Relaxed crystal structures

K2SiC (Fd-3m), relaxed in HSE06:
{"group": "Fd-3m", "origin": 2, "cell": {"a": 16.208}, "sites": [["K", "48f", 0.3163, 0.125, 0.125], ["K", "16d", 0.5, 0.5, 0.5], ["Si", "32e", 0.3217, 0.3217, 0.3217], ["C", "32e", 0.0223, 0.0223, 0.0223]]}

K2C2 (I41/acd), relaxed in HSE06:
{"group": "I4_1/acd", "origin": 2, "cell": {"a": 7.62, "c": 14.561}, "sites": [["K", "16e", 0.1924, 0, 0.25], ["C", "16f", 0.0582, 0.3082, 0.125]]}

CaSi2C2 (R-3m), relaxed in HSE06:
{"group": "R-3m", "cell": {"a": 3.152, "c": 21.957}, "sites": [["Ca", "3b", 0, 0, 0.5], ["Si", "6c", 0, 0, 0.0538], ["C", "6c", 0, 0, 0.2496]]}

Ca3Si2C2 (Cmmm), relaxed in HSE06:
{"group": "Cmmm", "cell": {"a": 3.864, "b": 16.044, "c": 4.658}, "sites": [["Ca", "2a", 0, 0, 0], ["Ca", "4j", 0, 0.3403, 0.5], ["Si", "4i", 0, 0.2034, 0], ["C", "4l", 0, 0.5, 0.3656]]}

Ca11Si6C6 (P21/c), relaxed in HSE06:
{"group": "P2_1/a", "cell": {"a": 8.236, "b": 27.265, "c": 4.447, "beta": 88.06}, "sites": [["Ca", "2d", 0.5, 0, 0.5], ["Ca", "4e", 0.8357, 0.0839, 0.4839], ["Ca", "4e", 0.438, 0.1365, 0.4849], ["Ca", "4e", 0.754, 0.2303, 0.4627], ["Ca", "4e", 0.1875, 0.0401, 0.0441], ["Ca", "4e", 0.0769, 0.176, 0.9511], ["Si", "4e", 0.5818, 0.0694, -0.0092], ["Si", "4e", 0.6884, 0.1531, -0.028], ["Si", "4e", 0.4755, 0.2157, -0.0288], ["C", "4e", 0.0416, 0.0046, 0.6135], ["C", "4e", 0.15, 0.1013, 0.6293], ["C", "4e", 0.12, 0.1272, 0.4029]]}

Ca3Si2C2 (Cmcm), relaxed in HSE06:
{"group": "Cmcm", "cell": {"a": 16.14, "b": 3.893, "c": 9.125}, "sites": [["Ca", "4c", 0, 0.0499, 0.25], ["Ca", "8e", 0.3401, 0, 0], ["Si", "8g", 0.2041, 0.0102, 0.25], ["C", "8f", 0, 0.423, 0.5604]]}

GeSi8C9 (I-4m2), relaxed in HSE06:
{"group": "I-4m2", "cell": {"a": 9.275, "c": 4.373}, "sites": [["Ge", "2a", 0, 0, 0], ["Si", "8i", 0.3345, 0, -0.0007], ["Si", "8g", 0.3322, 0.3322, 0], ["C", "2c", 0, 0.5, 0.25], ["C", "8i", 0.1721, 0, 0.7415], ["C", "8h", 0.3334, 0.8334, 0.25]]}
